Relaxed structures from a DFT study of Cd at the (10-12)[1-210] symmetric tilt grain boundary in hcp Ti

They can include metastable forms and reference structures, such as a clean host or a free molecule. Learned potentials proposed many of the starting structures, and made any amorphous part.

A periodic cell (CdTi127), relaxed in r2SCAN with the first 16 atoms held:
128
Lattice="5.8714 6.8825 0 -5.8714 6.8825 0 0 0 27.309" pbc="T T T"
Ti 0 0.95 0
Ti -2.935 5.007 0
Ti 0 5.007 0
Ti 2.935 5.007 0
Ti -2.936 7.833 0
Ti 0 7.833 0
Ti 2.936 7.833 0
Ti 0 11.89 0
Ti -1.467 2.906 1.408
Ti 1.468 2.907 1.408
Ti -1.468 9.789 1.408
Ti 1.468 9.789 1.408
Ti -1.467 2.906 25.901
Ti 1.468 2.907 25.901
Ti -1.468 9.789 25.901
Ti 1.468 9.789 25.901
Ti -4.403 6.659 2.017
Ti -1.468 6.659 2.016
Ti 1.468 6.661 2.024
Ti 4.404 6.661 2.024
Ti -2.935 4.555 3.174
Ti -0.001 4.558 3.178
Ti 2.936 4.555 3.17
Ti 0.002 11.44 3.178
Ti 0.004 1.742 3.62
Ti -2.936 8.62 3.611
Ti -0.004 8.624 3.62
Ti 2.936 8.624 3.624
Ti -4.405 6.462 4.816
Ti -1.467 6.462 4.816
Ti 1.477 6.473 4.832
Ti 4.394 6.473 4.832
Ti -1.473 3.56 5.404
Ti 1.465 3.573 5.409
Ti 1.474 10.443 5.405
Ti -1.464 10.456 5.408
Ti -2.935 8.291 6.52
Ti 0.011 1.416 6.56
Ti -0.012 8.298 6.559
Ti 2.937 8.281 6.564
Ti 2.936 5.435 7.14
Ti -2.936 5.474 7.085
Ti 0.003 5.477 7.077
Ti -0.004 12.36 7.077
Ti -1.473 3.319 8.226
Ti 1.448 3.321 8.236
Ti -1.449 10.203 8.235
Ti 1.471 10.203 8.226
Ti -4.372 7.274 8.804
Ti -1.499 7.274 8.805
Ti 1.446 7.315 8.826
Ti 4.425 7.314 8.828
Ti -2.936 5.095 10.045
Ti -0.026 5.156 10.009
Ti 2.935 5.205 10.012
Ti 0.026 12.038 10.009
Ti -0.042 2.342 10.486
Cd -2.936 9.191 10.526
Ti 0.04 9.224 10.486
Ti 2.936 9.181 10.459
Ti -4.433 7.051 11.649
Ti 1.46 7.1 11.649
Ti -1.438 7.05 11.652
Ti 4.412 7.101 11.651
Ti 1.385 3.999 12.234
Ti -1.385 10.882 12.235
Ti -1.484 3.95 12.261
Ti 1.483 10.832 12.261
Ti 2.934 5.86 13.625
Ti -2.938 5.951 13.638
Ti 0.001 1.852 13.683
Ti 0.006 5.907 13.683
Ti 0 8.734 13.683
Ti 2.936 8.705 13.686
Ti -2.935 8.765 13.68
Ti -0.002 12.79 13.683
Ti -1.483 3.949 15.08
Ti 1.459 3.944 15.078
Ti -1.457 10.827 15.079
Ti 1.485 10.831 15.08
Ti -4.401 7.079 15.693
Ti -1.471 7.078 15.691
Ti 1.483 7.068 15.69
Ti 4.388 7.067 15.688
Ti -0.003 2.296 16.844
Ti -2.935 9.178 16.835
Ti 0.003 9.178 16.844
Ti 2.936 9.183 16.842
Ti -2.935 5.118 17.294
Ti -0.001 5.118 17.286
Ti 2.936 5.11 17.293
Ti 0.002 12.001 17.286
Ti -4.403 7.273 18.495
Ti -1.467 7.273 18.494
Ti 1.47 7.271 18.493
Ti 4.403 7.271 18.492
Ti -1.467 3.293 19.073
Ti 1.469 3.293 19.07
Ti -1.469 10.176 19.07
Ti 1.467 10.176 19.074
Ti -2.936 5.452 20.232
Ti 0 5.453 20.228
Ti 2.936 5.452 20.23
Ti 0 12.335 20.228
Ti 0 1.391 20.748
Ti -2.935 8.274 20.75
Ti 0.001 8.274 20.749
Ti 2.937 8.274 20.75
Ti -1.467 3.549 21.905
Ti 1.468 3.549 21.903
Ti -1.467 10.432 21.903
Ti 1.468 10.432 21.905
Ti -4.404 6.456 22.484
Ti -1.467 6.456 22.484
Ti 1.468 6.456 22.484
Ti 4.404 6.456 22.484
Ti 0 1.73 23.694
Ti -2.936 8.613 23.694
Ti 0 8.613 23.694
Ti 2.936 8.613 23.694
Ti -2.935 4.548 24.129
Ti 0.001 4.547 24.13
Ti 2.937 4.547 24.128
Ti 0 11.43 24.13
Ti -4.403 6.651 25.29
Ti -1.467 6.651 25.29
Ti 1.468 6.651 25.29
Ti 4.404 6.651 25.29

A periodic cell (CdTi127), relaxed in r2SCAN with the first 16 atoms held:
128
Lattice="5.8714 6.8825 0 -5.8714 6.8825 0 0 0 27.309" pbc="T T T"
Ti 0 0.95 0
Ti -2.935 5.007 0
Ti 0 5.007 0
Ti 2.935 5.007 0
Ti -2.936 7.833 0
Ti 0 7.833 0
Ti 2.936 7.833 0
Ti 0 11.89 0
Ti -1.467 2.906 1.408
Ti 1.468 2.907 1.408
Ti -1.468 9.789 1.408
Ti 1.468 9.789 1.408
Ti -1.467 2.906 25.901
Ti 1.468 2.907 25.901
Ti -1.468 9.789 25.901
Ti 1.468 9.789 25.901
Ti -4.402 6.663 2.021
Ti -1.467 6.659 2.019
Ti 1.467 6.663 2.021
Ti 4.404 6.665 2.016
Ti -2.934 4.557 3.18
Ti -0.001 4.556 3.181
Ti 2.935 4.56 3.171
Ti 0.002 11.442 3.171
Ti -0.003 1.746 3.616
Ti -2.938 8.627 3.615
Ti 0.002 8.627 3.615
Ti 2.938 8.629 3.616
Ti -4.403 6.475 4.826
Ti -1.468 6.472 4.824
Ti 1.466 6.475 4.826
Ti 4.403 6.472 4.812
Ti -1.467 3.573 5.419
Ti 1.478 3.571 5.402
Ti -1.467 10.448 5.385
Ti 1.459 10.453 5.402
Ti -0.011 1.42 6.561
Ti -2.935 8.286 6.558
Ti 0.001 8.287 6.558
Ti 2.947 8.303 6.561
Ti -2.932 5.473 7.085
Ti -0.005 5.473 7.085
Ti 2.939 5.495 7.072
Ti -0.004 12.377 7.072
Ti 1.457 3.333 8.221
Ti -1.468 10.204 8.174
Ti 1.477 10.216 8.22
Ti -1.468 3.32 8.26
Ti -4.41 7.293 8.801
Ti -1.468 7.29 8.825
Ti 1.475 7.293 8.801
Ti 4.404 7.268 8.868
Ti 2.914 5.154 10.008
Ti 0.022 12.036 10.008
Ti -2.936 5.152 10.053
Ti 0.001 5.152 10.053
Ti -2.921 9.195 10.367
Ti -0.014 9.194 10.367
Ti 0.008 2.323 10.472
Ti 2.926 9.207 10.471
Ti -4.388 7.144 11.612
Ti 1.452 7.144 11.612
Ti -1.468 7.127 11.65
Ti 4.403 7.116 11.674
Ti -1.468 3.916 12.248
Cd -1.468 10.791 12.229
Ti 1.408 3.928 12.27
Ti 1.527 10.811 12.27
Ti -2.956 5.912 13.627
Ti 0.02 5.912 13.627
Ti 2.834 5.883 13.648
Ti 0.102 12.765 13.647
Ti 0.004 1.834 13.675
Ti 2.931 8.717 13.674
Ti -2.99 8.741 13.758
Ti 0.054 8.741 13.758
Ti -1.468 3.956 15.069
Ti 1.427 3.973 15.116
Ti -1.468 10.9 15.141
Ti 1.508 10.856 15.116
Ti 4.403 6.969 15.615
Ti -4.384 7.054 15.711
Ti -1.468 7.069 15.668
Ti 1.447 7.054 15.711
Ti -0.029 2.262 16.831
Ti 2.964 9.144 16.832
Ti -2.933 9.18 16.845
Ti -0.004 9.18 16.845
Ti -2.925 5.098 17.312
Ti -0.011 5.097 17.313
Ti 2.936 5.122 17.312
Ti 0 12.005 17.312
Ti -4.395 7.267 18.519
Ti -1.468 7.263 18.483
Ti 1.459 7.267 18.519
Ti 4.404 7.28 18.486
Ti -1.468 3.268 19.076
Ti 1.458 3.279 19.069
Ti -1.468 10.155 19.071
Ti 1.477 10.162 19.07
Ti -2.934 5.441 20.231
Ti -0.002 5.441 20.231
Ti 2.941 5.437 20.235
Ti -0.006 12.32 20.235
Ti -0.003 1.378 20.757
Ti -2.93 8.267 20.754
Ti -0.005 8.267 20.754
Ti 2.94 8.261 20.757
Ti -1.468 3.539 21.912
Ti 1.465 3.541 21.908
Ti -1.467 10.424 21.907
Ti 1.472 10.423 21.908
Ti -4.405 6.448 22.483
Ti -1.468 6.447 22.489
Ti 1.469 6.448 22.483
Ti 4.403 6.447 22.491
Ti 0.001 1.724 23.698
Ti -2.936 8.604 23.696
Ti 0 8.604 23.696
Ti 2.935 8.607 23.698
Ti -2.936 4.544 24.132
Ti 0.001 4.543 24.131
Ti 2.936 4.541 24.129
Ti 0.001 11.424 24.129
Ti -4.405 6.646 25.29
Ti -1.468 6.647 25.293
Ti 1.47 6.646 25.29
Ti 4.404 6.644 25.294

A periodic cell (CdTi127), relaxed in r2SCAN with the first 16 atoms held:
128
Lattice="5.8714 6.8825 0 -5.8714 6.8825 0 0 0 27.309" pbc="T T T"
Ti 0 0.95 0
Ti -2.935 5.007 0
Ti 0 5.007 0
Ti 2.935 5.007 0
Ti -2.936 7.833 0
Ti 0 7.833 0
Ti 2.936 7.833 0
Ti 0 11.89 0
Ti -1.467 2.906 1.408
Ti 1.468 2.907 1.408
Ti -1.468 9.789 1.408
Ti 1.468 9.789 1.408
Ti -1.467 2.906 25.901
Ti 1.468 2.907 25.901
Ti -1.468 9.789 25.901
Ti 1.468 9.789 25.901
Ti -4.406 6.672 2.02
Ti -1.468 6.673 2.022
Ti 1.47 6.673 2.02
Ti 4.404 6.671 2.018
Ti -2.93 4.571 3.171
Ti -0.005 4.572 3.171
Ti 2.938 4.566 3.17
Ti -0.002 11.449 3.17
Ti -0.002 1.758 3.619
Ti -2.934 8.637 3.616
Ti -0.003 8.637 3.616
Ti 2.937 8.64 3.619
Ti -4.409 6.49 4.827
Ti -1.469 6.485 4.829
Ti 1.472 6.49 4.827
Ti 4.403 6.479 4.818
Ti -1.468 3.588 5.417
Ti 1.462 3.589 5.386
Ti -1.467 10.478 5.406
Ti 1.474 10.472 5.386
Ti -0.011 1.429 6.553
Ti -2.936 8.328 6.559
Ti 0.001 8.328 6.559
Ti 2.946 8.312 6.553
Ti -2.936 5.51 7.074
Ti -0.001 5.51 7.074
Ti 2.953 5.488 7.072
Ti -0.019 12.371 7.072
Ti 1.45 3.35 8.21
Ti -1.469 3.361 8.249
Ti 1.485 10.233 8.209
Ti -1.468 10.174 8.276
Ti -4.445 7.316 8.782
Ti -1.469 7.33 8.771
Ti 1.509 7.316 8.782
Ti 4.404 7.295 8.826
Ti -2.986 5.164 10.028
Ti 0.049 5.164 10.027
Ti 2.931 5.131 10.061
Ti 0.004 12.014 10.061
Ti 0.007 2.343 10.446
Ti -3.002 9.204 10.381
Ti 0.065 9.204 10.381
Ti 2.927 9.225 10.445
Ti -4.454 7.102 11.601
Ti 1.517 7.102 11.602
Ti 4.403 7.135 11.631
Cd -1.468 7.14 11.676
Ti -1.468 3.916 12.238
Ti -1.468 10.778 12.216
Ti 1.484 3.889 12.269
Ti 1.452 10.771 12.269
Ti 2.915 5.873 13.614
Ti 0.02 12.755 13.614
Ti 0.004 1.821 13.678
Ti -2.968 5.854 13.678
Ti 0.032 5.853 13.678
Ti 2.933 8.704 13.678
Ti -2.955 8.699 13.769
Ti 0.02 8.698 13.77
Ti -1.468 3.929 15.056
Ti 1.478 3.926 15.098
Ti -1.468 10.805 15.051
Ti 1.457 10.809 15.098
Ti -4.416 7.014 15.705
Ti -1.468 6.986 15.724
Ti 1.479 7.014 15.705
Ti 4.404 7.011 15.658
Ti -0.008 2.244 16.835
Ti -2.922 9.139 16.846
Ti -0.015 9.138 16.846
Ti 2.943 9.127 16.836
Ti -2.935 5.053 17.303
Ti 0 5.053 17.303
Ti 2.946 5.073 17.305
Ti -0.01 11.955 17.305
Ti -4.396 7.231 18.506
Ti -1.468 7.225 18.507
Ti 1.46 7.23 18.506
Ti 4.404 7.239 18.482
Ti -1.468 3.246 19.077
Ti 1.467 3.248 19.07
Ti -1.468 10.127 19.087
Ti 1.468 10.13 19.07
Ti -2.938 5.412 20.237
Ti 0.001 5.412 20.238
Ti 2.939 5.414 20.238
Ti -0.004 12.296 20.238
Ti -0.002 1.353 20.749
Ti 2.938 8.235 20.749
Ti -2.934 8.237 20.755
Ti -0.001 8.237 20.755
Ti -1.467 3.513 21.91
Ti 1.468 3.515 21.906
Ti -1.468 10.4 21.913
Ti 1.469 10.398 21.906
Ti -4.405 6.432 22.486
Ti -1.468 6.431 22.488
Ti 1.469 6.432 22.486
Ti 4.403 6.434 22.491
Ti 0.001 1.709 23.701
Ti -2.936 8.59 23.703
Ti 0 8.589 23.703
Ti 2.934 8.592 23.701
Ti -2.936 4.53 24.124
Ti 0.001 4.53 24.124
Ti 2.935 4.529 24.125
Ti 0.002 11.412 24.125
Ti -4.404 6.633 25.293
Ti -1.468 6.632 25.294
Ti 1.469 6.633 25.293
Ti 4.404 6.633 25.294

A periodic cell (CdTi127), relaxed in r2SCAN with the first 16 atoms held:
128
Lattice="5.8714 6.8825 0 -5.8714 6.8825 0 0 0 27.309" pbc="T T T"
Ti 0 0.95 0
Ti -2.935 5.007 0
Ti 0 5.007 0
Ti 2.935 5.007 0
Ti -2.936 7.833 0
Ti 0 7.833 0
Ti 2.936 7.833 0
Ti 0 11.89 0
Ti -1.467 2.906 1.408
Ti 1.468 2.907 1.408
Ti -1.468 9.789 1.408
Ti 1.468 9.789 1.408
Ti -1.467 2.906 25.901
Ti 1.468 2.907 25.901
Ti -1.468 9.789 25.901
Ti 1.468 9.789 25.901
Ti -4.405 6.661 2.023
Ti -1.466 6.661 2.023
Ti 1.47 6.657 2.02
Ti 4.401 6.657 2.02
Ti 2.936 4.55 3.189
Ti -2.935 4.554 3.173
Ti 0.002 4.558 3.186
Ti -0.001 11.441 3.186
Ti 0.006 1.744 3.612
Ti -2.936 8.625 3.629
Ti -0.007 8.627 3.612
Ti 2.936 8.624 3.624
Ti -4.398 6.472 4.826
Ti -1.474 6.471 4.825
Ti 1.473 6.471 4.827
Ti 4.397 6.471 4.827
Ti -1.485 3.553 5.397
Ti 1.462 3.572 5.422
Ti 1.485 10.436 5.397
Ti -1.462 10.454 5.421
Ti 0 1.411 6.563
Ti 2.937 8.246 6.612
Ti -2.935 8.3 6.582
Ti 0.001 8.293 6.563
Ti -2.936 5.476 7.085
Ti -0.008 5.475 7.055
Ti 2.935 5.458 7.081
Ti 0.007 12.359 7.056
Ti -1.46 3.315 8.215
Ti 1.459 10.197 8.215
Ti 1.435 3.295 8.274
Ti -1.435 10.177 8.274
Ti -4.409 7.275 8.815
Ti -1.462 7.276 8.815
Ti 1.454 7.298 8.809
Ti 4.418 7.298 8.809
Ti -0.032 5.087 10.011
Ti 0.033 11.969 10.011
Ti -2.935 5.148 10.053
Cd 2.936 5.126 10.086
Ti 2.936 9.245 10.421
Ti -0.034 2.276 10.488
Ti -2.934 9.114 10.51
Ti 0.034 9.158 10.488
Ti -4.45 7.055 11.629
Ti -1.422 7.055 11.631
Ti 1.508 7.141 11.653
Ti 4.364 7.14 11.654
Ti -1.47 3.925 12.254
Ti 1.388 3.878 12.252
Ti -1.387 10.76 12.252
Ti 1.471 10.808 12.254
Ti -2.937 5.919 13.635
Ti 0.03 5.888 13.641
Ti 2.935 5.851 13.646
Ti -2.935 8.767 13.609
Ti -0.028 12.771 13.64
Ti 0.005 1.831 13.682
Ti -0.003 8.714 13.682
Ti 2.937 8.702 13.675
Ti -1.474 3.94 15.069
Ti 1.452 3.935 15.075
Ti -1.451 10.818 15.075
Ti 1.475 10.823 15.069
Ti -4.41 7.053 15.667
Ti -1.462 7.053 15.666
Ti 1.477 7.051 15.682
Ti 4.394 7.05 15.681
Ti -0.004 2.28 16.839
Ti -2.936 9.156 16.821
Ti 0.003 9.163 16.839
Ti 2.935 9.168 16.834
Ti -2.935 5.106 17.279
Ti -0.005 5.104 17.286
Ti 2.936 5.092 17.286
Ti 0.006 11.986 17.287
Ti -4.404 7.262 18.483
Ti -1.467 7.262 18.483
Ti 1.472 7.258 18.49
Ti 4.4 7.257 18.489
Ti -1.468 3.28 19.068
Ti 1.471 3.281 19.061
Ti -1.471 10.164 19.061
Ti 1.467 10.163 19.068
Ti -2.936 5.442 20.222
Ti -0.001 5.442 20.225
Ti 2.935 5.441 20.225
Ti 0 12.324 20.226
Ti 0 1.382 20.742
Ti -2.935 8.262 20.743
Ti 0.001 8.265 20.742
Ti 2.936 8.264 20.745
Ti -1.468 3.542 21.901
Ti 1.468 3.54 21.899
Ti -1.467 10.423 21.899
Ti 1.469 10.424 21.901
Ti 1.467 6.45 22.48
Ti 4.404 6.45 22.48
Ti -4.403 6.451 22.48
Ti -1.469 6.451 22.48
Ti 0 1.725 23.692
Ti -2.936 8.609 23.692
Ti 0 8.608 23.692
Ti 2.936 8.607 23.693
Ti -2.935 4.542 24.126
Ti 0.001 4.543 24.125
Ti 2.936 4.543 24.124
Ti 0 11.425 24.125
Ti -4.403 6.648 25.288
Ti -1.468 6.648 25.288
Ti 1.468 6.647 25.289
Ti 4.404 6.647 25.288

A periodic cell (CdTi127), relaxed in r2SCAN with the first 16 atoms held:
128
Lattice="5.8714 6.8825 0 -5.8714 6.8825 0 0 0 27.309" pbc="T T T"
Ti 0 0.95 0
Ti -2.935 5.007 0
Ti 0 5.007 0
Ti 2.935 5.007 0
Ti -2.936 7.833 0
Ti 0 7.833 0
Ti 2.936 7.833 0
Ti 0 11.89 0
Ti -1.467 2.906 1.408
Ti 1.468 2.907 1.408
Ti -1.468 9.789 1.408
Ti 1.468 9.789 1.408
Ti -1.467 2.906 25.901
Ti 1.468 2.907 25.901
Ti -1.468 9.789 25.901
Ti 1.468 9.789 25.901
Ti -4.402 6.654 2.021
Ti -1.468 6.654 2.021
Ti 1.468 6.655 2.019
Ti 4.405 6.655 2.019
Ti -2.935 4.549 3.176
Ti 0.003 4.551 3.18
Ti 2.936 4.552 3.18
Ti -0.001 11.433 3.181
Ti -0.002 1.735 3.617
Ti -2.936 8.619 3.619
Ti 0.001 8.617 3.617
Ti 2.935 8.614 3.617
Ti -4.4 6.464 4.827
Ti -1.472 6.464 4.827
Ti 1.466 6.459 4.826
Ti 4.404 6.459 4.825
Ti -1.468 3.558 5.405
Ti 1.47 3.552 5.407
Ti -1.47 10.434 5.407
Ti 1.469 10.44 5.405
Ti -0.003 1.4 6.565
Ti -2.935 8.273 6.567
Ti 0.003 8.282 6.565
Ti 2.937 8.284 6.561
Ti -2.936 5.459 7.093
Ti -0.002 5.462 7.076
Ti 2.935 5.463 7.082
Ti 0.001 12.345 7.076
Ti -1.465 3.302 8.232
Ti 1.476 3.302 8.245
Ti -1.478 10.184 8.244
Ti 1.463 10.185 8.232
Ti -4.413 7.286 8.823
Ti -1.458 7.287 8.824
Ti 1.481 7.272 8.81
Ti 4.391 7.272 8.81
Ti -0.009 5.119 10.025
Ti 2.936 5.084 10.045
Ti 0.009 12.002 10.024
Ti -2.935 5.144 10.057
Ti 0 2.309 10.448
Ti -0.002 9.191 10.448
Ti 2.935 9.206 10.449
Ti -2.935 9.155 10.467
Ti -4.463 7.042 11.643
Ti -1.409 7.042 11.644
Ti 1.477 7.09 11.617
Ti 4.394 7.089 11.617
Ti -1.476 3.93 12.238
Ti 1.452 4.003 12.193
Ti 1.476 10.812 12.238
Ti -1.451 10.886 12.194
Ti -0.008 1.798 13.655
Ti -2.939 5.916 13.654
Ti 0.035 5.868 13.654
Ti 2.934 5.927 13.655
Ti 0.009 8.681 13.655
Ti 2.937 8.722 13.655
Cd -2.935 8.777 13.655
Ti -0.032 12.75 13.654
Ti -1.477 3.93 15.071
Ti 1.452 4.003 15.116
Ti 1.476 10.812 15.071
Ti -1.452 10.886 15.116
Ti -4.463 7.042 15.667
Ti -1.409 7.041 15.665
Ti 1.477 7.089 15.693
Ti 4.394 7.089 15.692
Ti -2.936 9.155 16.842
Ti -0.001 2.308 16.861
Ti -0.002 9.191 16.861
Ti 2.935 9.206 16.86
Ti -2.936 5.144 17.252
Ti -0.01 5.119 17.285
Ti 2.936 5.084 17.264
Ti 0.009 12.002 17.286
Ti -4.413 7.286 18.486
Ti -1.459 7.287 18.485
Ti 1.481 7.272 18.499
Ti 4.391 7.272 18.499
Ti -1.465 3.301 19.077
Ti 1.476 3.301 19.064
Ti -1.478 10.184 19.065
Ti 1.463 10.184 19.077
Ti -2.936 5.459 20.216
Ti -0.002 5.462 20.233
Ti 2.935 5.463 20.227
Ti 0.001 12.345 20.233
Ti -0.003 1.4 20.744
Ti -2.936 8.273 20.742
Ti 0.003 8.282 20.745
Ti 2.936 8.284 20.749
Ti -1.468 3.558 21.904
Ti 1.47 3.552 21.902
Ti -1.47 10.434 21.902
Ti 1.469 10.44 21.904
Ti -4.4 6.464 22.482
Ti -1.472 6.464 22.482
Ti 1.466 6.459 22.484
Ti 4.404 6.459 22.484
Ti -0.002 1.735 23.692
Ti -2.936 8.619 23.69
Ti 0.001 8.617 23.692
Ti 2.935 8.615 23.692
Ti -2.935 4.55 24.134
Ti 0.002 4.551 24.129
Ti 2.936 4.552 24.129
Ti -0.001 11.434 24.129
Ti -4.403 6.655 25.288
Ti -1.468 6.655 25.288
Ti 1.468 6.655 25.29
Ti 4.404 6.655 25.29

A periodic cell (CdTi127), relaxed in r2SCAN with the first 16 atoms held:
128
Lattice="5.8714 6.8825 0 -5.8714 6.8825 0 0 0 27.309" pbc="T T T"
Ti 0 0.95 0
Ti -2.935 5.007 0
Ti 0 5.007 0
Ti 2.935 5.007 0
Ti -2.936 7.833 0
Ti 0 7.833 0
Ti 2.936 7.833 0
Ti 0 11.89 0
Ti -1.467 2.906 1.408
Ti 1.468 2.907 1.408
Ti -1.468 9.789 1.408
Ti 1.468 9.789 1.408
Ti -1.467 2.906 25.901
Ti 1.468 2.907 25.901
Ti -1.468 9.789 25.901
Ti 1.468 9.789 25.901
Ti -4.403 6.655 2.021
Ti -1.468 6.655 2.021
Ti 1.468 6.656 2.021
Ti 4.404 6.656 2.022
Ti -2.935 4.551 3.183
Ti -0.001 4.551 3.18
Ti 2.936 4.551 3.178
Ti 0.002 11.433 3.18
Ti -0.001 1.735 3.62
Ti -2.936 8.617 3.616
Ti 0 8.618 3.62
Ti 2.935 8.618 3.618
Ti -4.406 6.461 4.826
Ti -1.466 6.461 4.827
Ti 1.468 6.463 4.829
Ti 4.403 6.463 4.829
Ti -1.466 3.555 5.413
Ti 1.469 3.558 5.404
Ti -1.468 10.44 5.404
Ti 1.467 10.437 5.412
Ti 0.003 1.401 6.568
Ti -2.935 8.282 6.562
Ti -0.001 8.283 6.568
Ti 2.936 8.279 6.559
Ti -2.936 5.459 7.082
Ti -0.001 5.461 7.087
Ti 2.935 5.46 7.088
Ti 0 12.343 7.086
Ti -1.481 3.305 8.247
Ti 1.466 3.303 8.23
Ti -1.466 10.186 8.23
Ti 1.481 10.188 8.247
Ti -4.397 7.271 8.818
Ti -1.474 7.272 8.818
Ti 1.464 7.28 8.826
Ti 4.409 7.28 8.825
Ti -2.935 5.096 10.014
Ti 0.019 5.132 10.035
Ti 2.936 5.14 10.015
Ti -0.018 12.014 10.034
Ti 0.004 2.313 10.458
Ti 2.935 9.123 10.539
Ti -2.936 9.205 10.458
Ti -0.005 9.195 10.458
Ti -4.373 7.095 11.613
Ti -1.499 7.095 11.613
Ti 1.407 7.107 11.641
Ti 4.465 7.107 11.64
Ti 1.473 3.905 12.234
Ti -1.444 3.958 12.231
Ti -1.472 10.787 12.234
Ti 1.446 10.841 12.231
Ti 0.021 1.876 13.655
Ti -2.936 5.864 13.655
Ti -0.086 5.936 13.655
Cd 2.936 5.879 13.655
Ti -2.934 8.674 13.655
Ti -0.017 8.76 13.655
Ti 2.937 8.818 13.655
Ti 0.086 12.818 13.654
Ti 1.473 3.905 15.074
Ti -1.444 3.958 15.078
Ti -1.472 10.787 15.075
Ti 1.446 10.841 15.078
Ti -4.373 7.096 15.696
Ti -1.499 7.095 15.696
Ti 1.407 7.108 15.668
Ti 4.465 7.108 15.669
Ti 2.935 9.124 16.771
Ti 0.004 2.313 16.85
Ti -2.936 9.205 16.85
Ti -0.005 9.195 16.851
Ti -2.935 5.097 17.296
Ti 0.019 5.132 17.274
Ti 2.936 5.141 17.294
Ti -0.018 12.014 17.275
Ti -4.397 7.272 18.491
Ti -1.475 7.272 18.491
Ti 1.463 7.281 18.483
Ti 4.409 7.28 18.484
Ti -1.481 3.306 19.062
Ti 1.466 3.304 19.079
Ti -1.466 10.187 19.079
Ti 1.481 10.189 19.062
Ti -2.936 5.46 20.227
Ti -0.001 5.461 20.222
Ti 2.935 5.46 20.221
Ti 0 12.344 20.222
Ti 0.002 1.401 20.741
Ti -2.935 8.283 20.747
Ti -0.002 8.284 20.741
Ti 2.936 8.28 20.75
Ti -1.466 3.555 21.897
Ti 1.469 3.559 21.905
Ti -1.468 10.441 21.905
Ti 1.467 10.438 21.897
Ti -4.406 6.461 22.483
Ti -1.466 6.461 22.482
Ti 1.469 6.463 22.48
Ti 4.403 6.463 22.48
Ti -0.001 1.736 23.689
Ti -2.936 8.618 23.693
Ti 0.001 8.618 23.689
Ti 2.936 8.619 23.69
Ti -2.935 4.552 24.126
Ti -0.001 4.552 24.13
Ti 2.936 4.551 24.132
Ti 0.002 11.434 24.129
Ti -4.403 6.655 25.288
Ti -1.468 6.656 25.288
Ti 1.468 6.657 25.287
Ti 4.405 6.656 25.287

A periodic cell (Ti128), relaxed in r2SCAN with the first 16 atoms held:
128
Lattice="5.8714 6.8825 0 -5.8714 6.8825 0 0 0 27.309" pbc="T T T"
Ti 0 0.95 0
Ti -2.935 5.007 0
Ti 0 5.007 0
Ti 2.935 5.007 0
Ti -2.936 7.833 0
Ti 0 7.833 0
Ti 2.936 7.833 0
Ti 0 11.89 0
Ti -1.467 2.906 1.408
Ti 1.468 2.907 1.408
Ti -1.468 9.789 1.408
Ti 1.468 9.789 1.408
Ti -1.467 2.906 25.901
Ti 1.468 2.907 25.901
Ti -1.468 9.789 25.901
Ti 1.468 9.789 25.901
Ti -4.403 6.656 2.022
Ti -1.467 6.656 2.022
Ti 1.468 6.656 2.022
Ti 4.404 6.656 2.022
Ti -2.934 4.551 3.181
Ti 0 4.551 3.181
Ti 2.937 4.551 3.181
Ti 0 11.434 3.181
Ti 0 1.736 3.62
Ti -2.936 8.619 3.62
Ti 0 8.619 3.62
Ti 2.935 8.619 3.62
Ti -4.404 6.463 4.828
Ti -1.468 6.462 4.828
Ti 1.467 6.463 4.828
Ti 4.403 6.462 4.829
Ti -1.467 3.558 5.411
Ti 1.468 3.558 5.41
Ti -1.467 10.44 5.411
Ti 1.469 10.44 5.41
Ti 0.002 1.399 6.567
Ti -2.935 8.282 6.568
Ti 0.001 8.282 6.568
Ti 2.936 8.282 6.567
Ti -2.936 5.464 7.086
Ti -0.001 5.464 7.086
Ti 2.935 5.463 7.086
Ti 0 12.346 7.086
Ti -1.468 3.306 8.243
Ti 1.467 3.305 8.242
Ti -1.468 10.189 8.243
Ti 1.468 10.188 8.243
Ti -4.403 7.282 8.825
Ti -1.467 7.282 8.825
Ti 1.468 7.282 8.825
Ti 4.404 7.281 8.824
Ti -2.935 5.126 10.035
Ti 0 5.127 10.035
Ti 2.936 5.127 10.036
Ti 0.001 12.01 10.036
Ti 0 2.31 10.469
Ti -2.937 9.193 10.469
Ti 0 9.193 10.469
Ti 2.935 9.193 10.469
Ti -4.404 7.09 11.634
Ti -1.469 7.091 11.633
Ti 1.467 7.09 11.634
Ti 4.403 7.09 11.632
Ti -1.467 3.951 12.243
Ti 1.468 3.95 12.243
Ti -1.467 10.832 12.244
Ti 1.468 10.833 12.243
Ti 0 1.855 13.659
Ti -2.934 5.909 13.652
Ti -0.003 5.909 13.652
Ti 2.937 5.909 13.652
Ti -2.935 8.737 13.658
Ti 0.001 8.737 13.658
Ti 2.938 8.738 13.659
Ti -0.003 12.792 13.652
Ti -1.468 3.954 15.068
Ti 1.468 3.954 15.067
Ti -1.468 10.835 15.068
Ti 1.468 10.836 15.067
Ti -4.403 7.081 15.675
Ti -1.468 7.082 15.677
Ti 1.467 7.081 15.675
Ti 4.403 7.081 15.677
Ti 0 2.305 16.835
Ti -2.938 9.188 16.837
Ti 0.001 9.188 16.837
Ti 2.934 9.187 16.835
Ti -2.936 5.121 17.279
Ti 0.001 5.121 17.279
Ti 2.936 5.122 17.278
Ti 0 12.004 17.278
Ti -4.403 7.279 18.485
Ti -1.468 7.278 18.485
Ti 1.468 7.279 18.485
Ti 4.404 7.278 18.486
Ti -1.468 3.3 19.065
Ti 1.467 3.299 19.066
Ti -1.468 10.182 19.065
Ti 1.468 10.182 19.066
Ti -2.936 5.459 20.223
Ti -0.001 5.459 20.223
Ti 2.935 5.459 20.223
Ti 0 12.341 20.223
Ti 0.001 1.395 20.743
Ti -2.935 8.278 20.742
Ti 0 8.279 20.742
Ti 2.936 8.278 20.743
Ti -1.467 3.554 21.898
Ti 1.468 3.554 21.899
Ti -1.467 10.437 21.899
Ti 1.468 10.437 21.899
Ti -4.404 6.46 22.481
Ti -1.468 6.46 22.481
Ti 1.468 6.46 22.481
Ti 4.404 6.46 22.48
Ti 0 1.734 23.69
Ti -2.936 8.616 23.69
Ti 0 8.616 23.69
Ti 2.936 8.617 23.69
Ti -2.935 4.549 24.127
Ti 0 4.549 24.127
Ti 2.936 4.549 24.127
Ti 0.001 11.431 24.127
Ti -4.403 6.654 25.288
Ti -1.468 6.654 25.288
Ti 1.468 6.654 25.288
Ti 4.404 6.654 25.287
